Relaxed structures from a DFT study of self-trapped holes (a peroxide at charge +2) in amorphous In-Ga oxide (In:Ga = 3:1)

They can include metastable forms and reference structures, such as a clean host or a free molecule. Learned potentials proposed many of the starting structures, and made any amorphous part.

A periodic cell (Ga18In54O108), relaxed in r2SCAN:
180
Lattice="13.2113 0 0 0 13.2113 0 0 0 13.2113" pbc="T T T"
In 4.889 2.876 0.048
In 6.266 7.602 0.213
O 1.691 12.082 0.182
O 12.368 11.516 0.341
O 11.612 1.085 0.381
In 7.617 0.378 0.619
O 0.976 1.456 0.604
O 2.89 3.733 0.599
O 9.601 3.663 0.638
O 12.235 8.757 0.611
In 5.541 11.201 0.596
In 8.517 9.96 0.704
O 7.668 6.043 0.943
O 12.295 5.489 1.15
In 2.775 0.321 1.204
O 1.673 6.935 1.179
In 3.34 8.304 1.316
In 0.749 10.514 1.274
O 5.816 4.084 1.403
In 10.806 12.396 1.364
O 7.363 11.551 1.742
O 4.883 9.684 1.803
Ga 12.859 1.695 1.867
O 5.051 7.087 1.925
O 7.62 8.414 1.882
O 10.229 7.068 1.97
O 6.664 1.543 2.08
O 4.414 12.451 2.107
O 9.219 0.221 2.161
O 9.92 10.552 2.224
In 10.74 4.647 2.285
Ga 0.383 6.209 2.256
Ga 2.592 3.469 2.357
Ga 5.081 5.37 2.503
Ga 8.471 6.707 2.494
In 11.252 8.958 2.609
O 2.277 9.842 2.573
O 3.583 1.848 2.715
O 11.605 2.783 2.736
O 12.17 0.178 2.857
In 7.271 3.354 2.943
O 1.039 2.602 3.073
O 3.417 4.912 3.12
O 12.842 10.344 3.112
O 8.853 4.803 3.151
O 12.849 7.627 3.218
O 1.74 12.778 3.167
In 6.149 8.964 3.286
Ga 8.433 11.848 3.315
In 5.395 0.616 3.44
In 3.336 11.34 3.688
In 10.482 1.164 3.842
O 0.808 5.229 3.763
O 6.222 4.945 3.892
In 1.12 8.926 4.152
In 13.191 12.067 4.199
In 2.305 1.268 4.322
O 8.752 2.329 4.27
O 8.289 7.217 4.266
O 2.908 7.812 4.257
O 11.306 5.023 4.449
O 7.856 10.085 4.387
O 7.04 12.729 4.375
O 9.804 12.417 4.485
In 12.972 3.552 4.62
O 10.736 8.703 4.664
O 4.902 10.364 4.677
O 5.936 2.176 4.836
In 2.529 5.81 4.845
O 5.752 7.746 4.901
O 3.861 13.204 5.024
In 11.891 6.966 5.051
Ga 8.954 8.716 5.087
O 1.533 10.838 5.204
In 9.689 3.932 5.38
O 11.378 2.382 5.511
In 6.898 6.148 5.487
O 3.052 3.802 5.584
In 7.655 1.177 5.738
O 1.07 1.937 5.803
Ga 4.813 3.23 5.826
O 0.505 7.687 5.774
In 4.187 8.61 5.83
In 6.602 11.096 5.852
O 12.193 12.715 5.862
O 8.72 5.499 6.503
In 10.254 12.022 6.459
O 0.51 4.438 6.577
O 5.839 4.54 6.57
O 3.22 6.646 6.732
O 8.946 8.353 6.92
O 6.31 13.029 6.938
In 12.716 1.155 7.042
O 8.522 2.858 6.958
O 11.358 6.396 7.014
O 9.117 0.429 7.101
Ga 1.961 3.242 7.132
O 8.334 11.084 7.145
In 4.292 0.166 7.168
O 4.114 2.182 7.274
O 5.676 9.75 7.336
In 1.597 10.956 7.293
O 3.018 9.308 7.382
In 1.564 7.861 7.526
O 6.34 6.802 7.642
Ga 9.687 6.83 7.703
Ga 12.674 5.348 7.754
In 4.579 5.626 7.956
O 3.399 11.774 7.955
In 7.641 4.439 8.082
O 11.014 11.073 8.143
O 0.619 12.691 8.151
Ga 9.548 1.821 8.333
O 0.351 9.512 8.314
O 1.002 2.136 8.423
Ga 6.431 8.409 8.427
O 2.944 4.229 8.528
In 9.417 9.813 8.529
O 11.383 1.692 8.56
In 7.489 12.553 8.618
O 0.563 6.506 8.758
Ga 4.352 10.371 8.824
O 11.836 4.482 9.086
O 5.884 4.284 9.186
O 8.909 5.926 9.171
O 10.472 8.022 9.25
In 4.37 2.686 9.411
O 8.829 3.234 9.508
O 7.843 8.819 9.544
In 12.639 11.342 9.46
Ga 1.592 0.451 9.55
O 5.704 11.661 9.57
O 8.691 0.7 9.68
O 3.381 0.818 9.723
O 6.006 1.345 9.746
In 12.525 8.021 9.741
O 5.304 8.926 9.834
O 4.126 6.398 9.932
In 12.755 2.801 9.962
O 8.585 11.229 10.027
In 2.132 5.468 10.131
O 3.035 9.77 10.11
In 10.199 4.585 10.327
O 1.138 12.098 10.63
In 8.782 7.434 10.815
Ga 3.765 8.124 10.811
In 7.567 2.145 10.921
O 1.958 7.369 10.941
O 12.572 9.753 10.859
In 6.777 10.405 10.882
O 0.709 1.386 11.008
O 1.02 4.046 11.033
In 5.668 5.267 11.025
O 11.627 12.479 10.96
In 9.596 12.694 11.143
In 5.048 0.095 11.235
O 4.199 3.737 11.342
O 11.181 3.072 11.394
O 6.886 6.83 11.547
O 12.364 6.936 11.573
In 2.428 10.901 11.721
O 7.258 4.033 11.842
O 9.666 5.792 11.975
O 4.304 11.587 12.183
In 1.982 2.682 12.253
O 6.861 12.232 12.278
In 13.201 13.121 12.345
O 9.026 1.196 12.367
O 9.69 8.601 12.434
In 11.281 10.091 12.369
O 6.257 1.513 12.506
In 0.795 7.649 12.624
O 4.296 7.888 12.583
O 3.565 1.247 12.675
O 6.798 9.562 12.749
Ga 10.442 2.312 12.872
O 9.705 11.451 12.87
Ga 8.367 4.825 13.031
O 1.863 9.379 13.084
In 11.037 6.951 13.207

A periodic cell (Ga18In54O108, charge +2), relaxed in r2SCAN:
180
Lattice="13.2113 0 0 0 13.2113 0 0 0 13.2113" pbc="T T T"
In 4.843 2.913 0.029
In 6.258 7.706 0.204
O 1.785 12.068 0.176
O 12.419 11.511 0.34
O 11.63 1.085 0.392
O 0.989 1.43 0.592
O 9.561 3.618 0.646
O 2.865 3.699 0.586
O 12.195 8.758 0.594
In 8.543 9.998 0.672
In 5.49 11.284 0.695
In 7.873 0.496 0.879
O 7.621 6.063 0.927
In 2.786 0.355 1.217
O 12.251 5.484 1.161
O 1.647 6.927 1.165
In 3.325 8.288 1.315
In 0.791 10.531 1.289
O 5.802 4.05 1.408
In 10.889 12.382 1.401
O 7.408 11.683 1.647
O 7.595 8.468 1.804
O 4.906 9.66 1.78
Ga 12.871 1.698 1.871
O 5.049 7.091 1.907
O 10.197 7.114 1.955
O 4.406 12.469 2.139
O 6.71 1.572 2.171
Ga 0.363 6.199 2.248
O 9.363 0.226 2.289
In 10.722 4.615 2.297
O 9.896 10.584 2.252
Ga 2.59 3.476 2.356
Ga 5.075 5.37 2.476
Ga 8.454 6.715 2.459
In 11.244 8.959 2.604
O 2.296 9.839 2.582
O 3.595 1.854 2.706
O 11.621 2.776 2.77
O 12.208 0.182 2.88
In 7.27 3.383 3.008
O 1.046 2.601 3.058
O 8.835 4.838 3.129
O 3.405 4.925 3.094
O 12.837 10.349 3.097
O 12.834 7.623 3.208
O 1.745 12.779 3.165
In 6.138 8.913 3.284
Ga 8.491 11.779 3.36
In 5.404 0.623 3.471
In 3.317 11.347 3.716
O 0.799 5.231 3.76
In 10.54 1.148 3.934
O 6.182 4.95 3.896
In 1.106 8.913 4.131
O 8.205 7.269 4.207
O 2.891 7.797 4.234
In 13.198 12.058 4.211
In 2.301 1.277 4.314
O 8.792 2.345 4.303
O 7.856 10.091 4.362
O 7.067 12.716 4.366
O 11.295 5.014 4.459
O 9.829 12.386 4.548
In 12.977 3.557 4.615
O 10.72 8.687 4.656
O 4.9 10.362 4.658
In 2.527 5.8 4.838
O 5.957 2.176 4.856
O 5.722 7.735 4.912
O 3.862 0 5.013
In 11.891 6.961 5.046
Ga 8.945 8.709 5.075
O 1.539 10.831 5.19
In 9.714 3.927 5.429
In 6.887 6.143 5.472
O 11.404 2.384 5.561
O 3.057 3.794 5.576
In 7.676 1.173 5.743
O 1.072 1.938 5.8
Ga 4.818 3.228 5.833
O 0.492 7.709 5.771
In 4.146 8.614 5.792
In 6.6 11.106 5.833
O 12.204 12.708 5.879
O 8.718 5.513 6.483
In 10.271 12.016 6.515
O 0.511 4.449 6.571
O 5.841 4.531 6.581
O 3.204 6.66 6.729
O 8.909 8.358 6.914
O 6.309 13.036 6.947
In 12.702 1.167 7.046
O 8.536 2.869 6.991
O 11.354 6.416 7.018
In 4.282 0.165 7.132
O 9.115 0.427 7.12
Ga 1.948 3.245 7.121
O 8.318 11.079 7.175
O 4.138 2.181 7.284
O 5.669 9.76 7.289
In 1.563 10.974 7.267
O 3.012 9.323 7.376
In 1.546 7.869 7.521
O 6.355 6.765 7.615
Ga 12.664 5.35 7.743
Ga 9.673 6.835 7.685
In 4.567 5.634 7.946
O 3.366 11.791 7.941
In 7.634 4.463 8.078
O 10.967 11.108 8.246
O 0.577 12.678 8.164
Ga 9.546 1.83 8.341
Ga 6.444 8.398 8.312
O 0.336 9.527 8.296
O 0.979 2.136 8.414
O 2.932 4.23 8.518
O 11.37 1.666 8.59
In 9.391 9.816 8.552
In 7.477 12.527 8.623
Ga 4.267 10.307 8.726
O 0.55 6.51 8.756
O 11.817 4.475 9.065
O 5.89 4.307 9.207
O 8.912 5.931 9.164
O 10.447 8.04 9.26
In 4.364 2.735 9.397
Ga 1.528 0.449 9.522
O 8.822 3.251 9.537
O 7.807 8.797 9.506
In 12.682 11.28 9.479
O 3.313 0.853 9.648
O 5.64 11.657 9.555
O 8.669 0.697 9.686
O 5.252 8.863 9.712
In 12.499 7.985 9.751
O 5.932 1.372 9.894
O 4.098 6.381 9.933
In 12.738 2.802 9.954
In 2.1 5.464 10.124
O 3.015 9.744 10.097
O 8.45 11.242 10.126
In 10.212 4.606 10.338
O 1.19 12.086 10.645
In 6.621 10.213 10.741
In 8.784 7.429 10.802
Ga 3.72 8.094 10.794
In 7.595 2.152 10.896
O 12.637 9.696 10.893
O 0.686 1.372 10.998
O 1.002 4.03 11.018
In 5.656 5.301 11.037
O 1.93 7.35 10.963
O 11.658 12.379 10.996
In 4.731 13.203 10.993
In 9.649 12.692 11.102
O 4.186 3.747 11.345
O 11.175 3.073 11.394
O 6.864 6.897 11.543
O 12.316 6.893 11.572
In 2.46 10.843 11.74
O 7.136 3.964 11.941
O 9.604 5.771 11.99
O 4.443 11.444 12.106
In 1.961 2.671 12.233
In 11.295 10.117 12.348
In 0.036 13.099 12.348
O 9.048 1.153 12.384
O 9.666 8.64 12.403
O 6.336 0.038 12.547
O 3.619 1.229 12.626
In 0.739 7.658 12.626
O 4.313 7.946 12.556
O 6.452 1.537 12.66
O 6.778 9.829 12.724
Ga 10.462 2.308 12.872
O 9.715 11.511 12.89
Ga 8.317 4.796 13.064
O 1.857 9.359 13.101
In 10.996 6.951 13.208

A periodic cell (Ga18In54O108, charge +2), relaxed in HSE06:
180
Lattice="13.2113 0 0 0 13.2113 0 0 0 13.2113" pbc="T T T"
In 4.804 2.942 0.012
In 6.265 7.696 0.192
O 1.755 12.068 0.195
O 12.404 11.5 0.327
O 11.623 1.071 0.39
O 0.978 1.419 0.61
O 9.592 3.626 0.616
O 2.829 3.709 0.592
O 12.195 8.761 0.613
In 8.531 9.999 0.668
In 5.483 11.274 0.71
In 7.859 0.506 0.892
O 7.631 6.063 0.898
In 2.783 0.343 1.212
O 12.254 5.505 1.185
O 1.656 6.942 1.189
In 3.334 8.304 1.308
In 0.776 10.524 1.291
O 5.788 4.041 1.393
In 10.881 12.374 1.388
O 7.402 11.69 1.631
O 7.573 8.471 1.78
O 4.899 9.669 1.81
Ga 12.861 1.678 1.88
O 5.039 7.082 1.889
O 10.189 7.146 1.929
O 6.735 1.576 2.212
O 9.889 10.583 2.241
O 4.399 12.472 2.151
O 9.362 0.212 2.277
In 10.737 4.595 2.286
Ga 0.368 6.214 2.272
Ga 2.586 3.464 2.361
Ga 8.461 6.709 2.434
Ga 5.074 5.362 2.463
In 11.243 8.96 2.604
O 2.283 9.836 2.589
O 3.571 1.839 2.712
O 11.613 2.761 2.757
O 12.193 0.166 2.88
In 7.288 3.401 2.986
O 1.036 2.607 3.073
O 8.85 4.841 3.071
O 3.421 4.898 3.112
O 12.834 10.354 3.1
O 12.835 7.631 3.226
O 1.736 12.77 3.188
In 6.14 8.897 3.282
Ga 8.487 11.788 3.353
In 5.395 0.634 3.474
In 3.313 11.341 3.713
O 0.811 5.244 3.785
In 10.535 1.152 3.918
O 6.209 4.955 3.864
In 1.096 8.923 4.149
O 8.168 7.272 4.176
In 13.193 12.051 4.219
In 2.282 1.266 4.313
O 8.795 2.357 4.302
O 2.86 7.797 4.285
O 11.294 5.009 4.448
O 7.849 10.085 4.355
O 7.058 12.711 4.362
In 12.981 3.568 4.626
O 10.7 8.656 4.633
O 9.808 12.411 4.553
O 4.886 10.364 4.672
In 2.557 5.786 4.841
O 5.941 2.147 4.893
O 5.697 7.729 4.901
O 3.851 0.005 5.006
In 11.886 6.957 5.049
Ga 8.932 8.69 5.056
O 1.53 10.834 5.212
In 9.734 3.911 5.437
O 11.41 2.386 5.535
In 6.87 6.14 5.457
O 3.064 3.794 5.617
In 7.68 1.165 5.728
O 1.077 1.942 5.805
O 0.432 7.781 5.799
In 4.143 8.621 5.797
In 6.605 11.096 5.825
Ga 4.813 3.202 5.874
O 12.198 12.723 5.873
O 8.699 5.493 6.458
In 10.267 12.03 6.508
O 0.493 4.441 6.597
O 5.829 4.539 6.564
O 3.185 6.649 6.739
O 8.923 8.337 6.892
O 6.319 13.006 6.949
In 12.713 1.168 7.042
O 8.548 2.857 6.978
O 11.335 6.364 6.998
In 4.302 0.147 7.095
O 9.092 0.415 7.124
Ga 1.933 3.255 7.137
O 8.33 11.063 7.161
O 4.156 2.149 7.316
O 5.68 9.771 7.295
In 1.586 10.97 7.289
O 3.024 9.314 7.39
In 1.539 7.878 7.508
O 6.332 6.779 7.587
Ga 9.667 6.812 7.67
Ga 12.664 5.361 7.771
In 4.566 5.636 7.94
O 3.39 11.796 7.949
In 7.633 4.438 8.051
O 10.976 11.084 8.2
O 0.592 12.674 8.173
Ga 9.538 1.813 8.34
Ga 6.444 8.397 8.305
O 0.369 9.543 8.326
O 0.972 2.13 8.42
O 2.941 4.225 8.532
In 9.412 9.792 8.519
O 11.368 1.692 8.553
In 7.498 12.496 8.61
Ga 4.29 10.316 8.746
O 0.546 6.541 8.762
O 11.838 4.495 9.108
O 8.906 5.907 9.145
O 5.895 4.306 9.172
O 10.452 8.014 9.236
In 4.359 2.733 9.415
Ga 1.527 0.448 9.544
O 8.811 3.226 9.517
O 7.83 8.78 9.481
In 12.658 11.312 9.468
O 5.672 11.654 9.595
O 8.653 0.677 9.69
O 3.299 0.869 9.71
O 5.28 8.872 9.716
In 12.495 8.006 9.752
O 5.915 1.395 9.938
O 4.127 6.384 9.929
In 12.738 2.798 9.953
In 2.135 5.455 10.14
O 3.059 9.756 10.134
O 8.486 11.221 10.101
In 10.19 4.572 10.318
In 6.679 10.192 10.724
O 1.177 12.081 10.661
In 8.801 7.417 10.785
Ga 3.748 8.094 10.803
O 12.531 9.736 10.846
In 7.595 2.144 10.905
O 11.655 12.468 10.949
In 4.737 0.002 11.01
O 0.668 1.371 11.011
O 1.032 4.015 11.01
In 5.711 5.297 10.997
O 1.976 7.321 10.994
In 9.649 12.68 11.102
O 4.236 3.789 11.343
O 11.158 3.046 11.37
O 6.88 6.906 11.531
O 12.349 6.954 11.595
In 2.459 10.858 11.754
O 7.213 3.995 11.882
O 9.646 5.778 11.96
O 4.398 11.518 12.17
In 1.914 2.656 12.267
In 0.014 13.088 12.341
O 9.035 1.134 12.391
O 9.658 8.625 12.399
In 11.283 10.078 12.376
O 6.312 0.119 12.579
O 3.594 1.264 12.649
In 0.782 7.635 12.64
O 4.332 7.989 12.568
O 6.442 1.581 12.687
O 6.773 9.852 12.711
Ga 10.46 2.288 12.857
O 9.724 11.485 12.873
Ga 8.356 4.811 13.039
O 1.842 9.367 13.098
In 11.011 6.958 13.208

A periodic cell (Ga18In54O108), relaxed in HSE06:
180
Lattice="13.2113 0 0 0 13.2113 0 0 0 13.2113" pbc="T T T"
In 4.872 2.905 0.021
In 6.272 7.606 0.206
O 1.676 12.088 0.197
O 12.363 11.505 0.329
O 11.609 1.073 0.376
In 7.609 0.388 0.622
O 0.971 1.45 0.623
O 2.867 3.736 0.603
O 9.627 3.671 0.607
O 12.232 8.75 0.619
In 5.544 11.197 0.604
In 8.516 9.96 0.71
O 7.669 6.036 0.925
In 2.777 0.312 1.204
O 12.302 5.503 1.166
O 1.679 6.952 1.19
In 3.351 8.318 1.303
In 0.75 10.52 1.279
O 5.805 4.058 1.405
In 10.803 12.381 1.354
O 7.368 11.547 1.745
O 4.898 9.68 1.808
Ga 12.849 1.678 1.873
O 5.034 7.066 1.891
O 10.225 7.074 1.946
O 7.607 8.409 1.869
O 6.696 1.531 2.12
O 4.407 12.453 2.124
O 9.224 0.206 2.151
O 9.937 10.536 2.199
In 10.752 4.635 2.271
Ga 0.391 6.221 2.271
Ga 2.593 3.455 2.36
Ga 5.086 5.359 2.491
Ga 8.475 6.698 2.474
In 11.26 8.948 2.602
O 2.279 9.841 2.58
O 3.562 1.832 2.725
O 11.596 2.772 2.719
O 12.156 0.166 2.858
In 7.284 3.361 2.928
O 1.03 2.612 3.086
O 8.869 4.796 3.113
O 3.436 4.881 3.139
O 12.849 10.345 3.11
O 12.854 7.631 3.229
O 1.728 12.772 3.187
In 6.16 8.964 3.289
Ga 8.419 11.88 3.313
In 5.387 0.627 3.443
In 3.33 11.341 3.692
In 10.48 1.168 3.833
O 0.822 5.244 3.783
O 6.248 4.948 3.865
O 8.255 7.216 4.242
In 1.113 8.936 4.162
In 13.182 12.059 4.206
In 2.282 1.26 4.32
O 8.753 2.334 4.271
O 2.876 7.807 4.302
O 11.308 5.024 4.435
O 7.846 10.077 4.389
O 7.028 12.73 4.382
O 9.789 12.432 4.49
In 12.973 3.566 4.628
O 10.718 8.67 4.635
O 4.892 10.367 4.685
In 2.559 5.793 4.845
O 5.92 2.152 4.87
O 5.724 7.74 4.882
O 3.846 13.21 5.014
In 11.888 6.964 5.052
Ga 8.945 8.698 5.07
O 1.521 10.843 5.222
In 9.699 3.926 5.374
O 11.379 2.394 5.483
In 6.879 6.149 5.472
O 3.055 3.797 5.622
In 7.655 1.176 5.732
O 1.07 1.939 5.808
O 0.443 7.764 5.796
In 4.181 8.616 5.829
Ga 4.807 3.209 5.864
In 6.609 11.088 5.851
O 12.187 12.728 5.858
O 8.701 5.486 6.479
In 10.248 12.035 6.458
O 0.492 4.434 6.6
O 5.823 4.552 6.555
O 3.199 6.634 6.739
O 8.531 2.853 6.946
O 8.96 8.345 6.902
O 6.319 13.01 6.943
In 12.727 1.152 7.044
O 11.341 6.355 6.998
In 4.306 0.147 7.119
O 9.103 0.426 7.096
Ga 1.943 3.255 7.148
O 8.34 11.079 7.145
O 4.134 2.151 7.303
O 5.678 9.762 7.339
In 1.61 10.953 7.311
O 3.016 9.302 7.378
In 1.552 7.87 7.508
O 6.315 6.822 7.618
Ga 9.681 6.819 7.69
Ga 12.67 5.359 7.777
In 4.577 5.631 7.95
O 3.413 11.783 7.957
In 7.646 4.422 8.058
O 11.009 11.067 8.122
O 0.627 12.686 8.166
Ga 9.543 1.809 8.329
O 0.374 9.527 8.34
O 0.996 2.132 8.429
Ga 6.43 8.416 8.422
O 11.382 1.714 8.528
O 2.952 4.225 8.539
In 9.425 9.802 8.514
In 7.498 12.528 8.615
O 0.558 6.536 8.76
Ga 4.37 10.387 8.838
O 11.855 4.497 9.122
O 5.892 4.283 9.154
O 8.907 5.91 9.153
O 10.473 8.009 9.227
In 4.368 2.679 9.423
O 8.822 3.217 9.493
O 7.856 8.81 9.53
In 12.619 11.368 9.455
Ga 1.592 0.449 9.575
O 5.724 11.657 9.591
O 8.679 0.685 9.675
In 12.515 8.044 9.737
O 3.363 0.841 9.795
O 5.99 1.355 9.794
O 5.32 8.933 9.833
O 4.148 6.396 9.929
In 12.758 2.799 9.964
O 8.592 11.221 10.026
In 2.158 5.463 10.14
O 3.068 9.786 10.137
In 10.184 4.561 10.309
O 1.128 12.093 10.649
In 8.79 7.428 10.801
Ga 3.785 8.126 10.812
O 12.475 9.783 10.82
In 7.569 2.135 10.927
In 6.8 10.405 10.884
O 11.627 12.548 10.926
O 0.692 1.386 11.023
O 1.054 4.03 11.025
In 5.715 5.263 10.984
O 1.998 7.343 10.968
In 9.604 12.687 11.136
In 5.047 0.113 11.268
O 4.249 3.766 11.337
O 11.172 3.056 11.375
O 6.901 6.825 11.548
O 12.389 6.988 11.583
In 2.433 10.916 11.731
O 7.304 4.038 11.809
O 9.692 5.795 11.947
O 4.277 11.64 12.234
In 1.949 2.668 12.283
O 6.838 12.24 12.307
In 13.185 13.111 12.34
O 9.023 1.181 12.363
O 9.689 8.583 12.429
In 11.274 10.059 12.395
O 6.26 1.534 12.531
In 0.825 7.641 12.63
O 4.314 7.939 12.585
O 3.557 1.276 12.704
O 6.811 9.57 12.744
Ga 10.445 2.298 12.857
O 9.712 11.436 12.854
Ga 8.392 4.837 13.01
O 1.847 9.393 13.08
In 11.048 6.951 13.199

A periodic cell (Ga18In54O108, charge +1, net moment 1 μB), relaxed in r2SCAN:
180
Lattice="13.2113 0 0 0 13.2113 0 0 0 13.2113" pbc="T T T"
In 11.027 6.907 0.01
In 4.909 2.877 0.056
In 6.266 7.61 0.206
O 12.39 11.534 0.225
O 1.745 12.101 0.21
O 11.639 1.092 0.376
In 7.623 0.411 0.644
O 0.998 1.483 0.616
O 2.911 3.745 0.617
O 9.624 3.674 0.641
O 12.244 8.743 0.642
In 5.541 11.188 0.639
In 8.506 9.956 0.693
O 7.672 6.053 0.93
In 2.808 0.364 1.226
O 12.296 5.484 1.16
O 1.674 6.938 1.185
In 3.337 8.307 1.331
In 0.746 10.528 1.257
In 10.848 12.394 1.348
O 5.823 4.089 1.415
O 7.367 11.593 1.683
Ga 12.88 1.712 1.883
O 5.061 7.096 1.931
O 7.609 8.421 1.862
O 4.859 9.696 1.852
O 10.23 7.071 1.982
O 9.248 0.21 2.145
O 6.674 1.56 2.102
O 4.437 12.464 2.107
O 9.914 10.565 2.209
In 10.737 4.639 2.305
Ga 0.381 6.215 2.266
Ga 2.602 3.48 2.371
Ga 5.083 5.374 2.509
Ga 8.468 6.702 2.486
In 11.241 8.96 2.624
O 2.258 9.841 2.565
O 3.6 1.863 2.733
O 12.19 0.174 2.84
O 11.612 2.777 2.757
In 7.273 3.365 2.967
O 1.049 2.609 3.086
O 8.843 4.813 3.145
O 3.411 4.938 3.115
O 12.824 10.376 3.076
O 12.843 7.636 3.224
O 1.76 12.784 3.169
In 6.142 8.913 3.294
Ga 8.456 11.844 3.294
In 5.411 0.62 3.458
In 3.35 11.328 3.666
In 10.495 1.16 3.835
O 0.803 5.245 3.777
O 6.198 4.932 3.915
O 8.25 7.227 4.249
In 1.111 8.931 4.15
In 13.209 12.074 4.196
In 2.321 1.268 4.335
O 8.775 2.331 4.286
O 2.897 7.82 4.268
O 7.854 10.079 4.345
O 7.066 12.724 4.354
O 11.304 5.011 4.456
O 9.826 12.417 4.467
In 12.985 3.558 4.635
O 10.724 8.702 4.668
O 4.897 10.352 4.678
In 2.536 5.813 4.85
O 5.954 2.166 4.862
O 5.725 7.719 4.912
O 3.879 13.197 5.016
In 11.887 6.964 5.053
Ga 8.939 8.711 5.079
O 1.533 10.834 5.198
In 9.711 3.91 5.42
O 11.399 2.374 5.545
In 6.894 6.137 5.498
O 3.062 3.805 5.573
In 7.679 1.165 5.744
O 1.083 1.931 5.815
Ga 4.817 3.228 5.828
O 0.478 7.727 5.789
In 4.18 8.614 5.841
In 6.603 11.087 5.816
O 12.211 12.717 5.862
In 10.268 11.998 6.43
O 8.707 5.468 6.503
O 0.526 4.438 6.578
O 5.847 4.518 6.594
O 3.207 6.644 6.742
O 8.931 8.313 6.904
O 6.322 13.017 6.916
In 12.71 1.161 7.047
O 8.549 2.823 6.991
O 11.346 6.367 7
O 9.124 0.387 7.121
Ga 1.975 3.229 7.126
O 8.354 11.036 7.082
In 4.309 0.167 7.153
O 4.071 2.179 7.27
O 5.68 9.759 7.329
In 1.613 10.95 7.283
O 3.022 9.304 7.409
In 1.56 7.854 7.527
O 6.325 6.801 7.628
Ga 12.671 5.339 7.745
Ga 9.673 6.792 7.693
O 3.4 11.786 7.945
In 4.579 5.629 7.962
In 7.631 4.399 8.092
O 11.029 11.027 8.087
O 0.628 12.684 8.162
O 0.371 9.516 8.344
Ga 9.538 1.768 8.382
O 0.989 2.133 8.43
Ga 6.425 8.405 8.41
O 2.934 4.234 8.529
In 9.43 9.763 8.493
O 11.382 1.583 8.639
In 7.526 12.489 8.556
O 0.537 6.507 8.759
Ga 4.357 10.385 8.809
O 11.808 4.426 9.032
O 5.872 4.299 9.204
O 8.895 5.89 9.166
O 10.463 7.976 9.23
In 4.333 2.705 9.41
In 12.623 11.366 9.393
O 8.828 3.205 9.54
O 7.838 8.779 9.53
O 5.71 11.677 9.549
Ga 1.581 0.455 9.561
O 8.618 0.673 9.689
O 3.365 0.81 9.741
O 5.968 1.409 9.75
In 12.513 8.056 9.723
O 5.296 8.931 9.819
O 4.11 6.412 9.94
O 8.597 11.157 9.943
In 12.774 2.819 9.977
In 2.119 5.5 10.113
O 3.056 9.832 10.139
In 10.2 4.569 10.316
O 1.06 12.108 10.682
In 8.771 7.403 10.802
Ga 3.757 8.151 10.813
O 12.366 9.844 10.769
In 6.767 10.382 10.846
In 7.537 2.155 10.934
O 1.939 7.415 10.91
O 11.472 12.69 10.86
O 0.725 1.411 11.021
O 1.019 4.082 11.039
In 5.642 5.274 11.038
In 5.059 0.114 11.181
In 9.265 12.633 11.256
O 11.216 3.1 11.407
O 4.171 3.738 11.356
O 6.868 6.837 11.543
O 12.351 7.025 11.582
In 2.471 10.96 11.743
O 7.202 4.017 11.893
O 9.661 5.771 11.965
O 7.138 12.276 12.103
In 2.023 2.731 12.245
O 4.409 11.612 12.185
O 9.015 1.257 12.394
In 11.264 9.975 12.423
In 0.064 13.189 12.403
O 6.234 1.453 12.525
O 9.647 8.553 12.466
In 0.82 7.64 12.629
O 4.284 7.911 12.589
O 3.562 1.259 12.671
O 6.758 9.61 12.754
Ga 10.465 2.323 12.868
O 9.777 11.406 12.866
Ga 8.361 4.809 13.041
O 1.85 9.405 13.059
